Relaxed surfaces of Ba2HfTiO6 (Fm-3m)

Miller indices refer to the conventional cell with roughly a = 8.2 Å. A slab's termination, or an adsorbate's site, needn't be the most stable one. Unless it was free, the lattice is the bulk crystal's, which may come from another functional.

A (100) slab (12 Ba, 6 Hf, 36 O and 6 Ti atoms), relaxed in r2SCAN:
60
Lattice="5.773 0 0 0 11.546 0 0 0 28.1499" pbc="T T F"
O 0 11.303 7.867
O 2.887 8.874 8.017
Ba 2.887 11.487 8.031
Ba 0 8.736 8.051
Hf 0 0.104 9.799
O 1.407 7.244 9.841
O 4.366 7.244 9.841
Ti 2.887 8.575 9.793
O 1.557 1.498 9.861
O 4.216 1.498 9.861
O 1.495 4.268 10.026
O 4.278 4.268 10.026
O 1.461 10.095 9.997
O 4.312 10.095 9.997
Hf 0 5.701 10.108
Ti 2.887 2.946 10.173
Ba 2.887 11.444 11.947
O 2.887 2.831 11.989
Ba 0 2.867 12.025
O 0 5.8 12.021
Ba 2.887 5.853 12.027
O 2.887 8.581 12
Ba 0 8.696 11.962
O 0 0.094 12.082
Ti 0 11.537 13.945
O 1.409 4.352 14.031
O 4.364 4.352 14.031
O 1.396 10.16 14.034
O 4.377 10.16 14.034
O 1.409 1.421 14.119
O 4.364 1.421 14.119
Hf 2.887 2.887 14.075
O 1.396 7.159 14.116
O 4.377 7.159 14.116
Hf 2.887 8.66 14.075
Ti 0 5.782 14.205
Ba 0 2.906 16.125
O 0 5.679 16.068
O 2.887 8.738 16.15
O 0 11.519 16.128
Ba 2.887 11.466 16.123
O 2.887 2.942 16.16
Ba 2.887 5.875 16.203
Ba 0 8.623 16.188
Hf 0 0.072 18.042
Ti 2.887 2.827 17.976
O 1.495 1.505 18.124
O 4.278 1.505 18.124
O 1.461 7.224 18.153
O 4.312 7.224 18.153
O 1.557 4.275 18.289
O 4.216 4.275 18.289
O 1.407 10.075 18.309
O 4.366 10.075 18.309
Hf 0 5.669 18.351
Ti 2.887 8.744 18.357
Ba 2.887 5.832 20.119
O 2.887 8.445 20.133
Ba 0 8.583 20.099
O 0 6.016 20.283
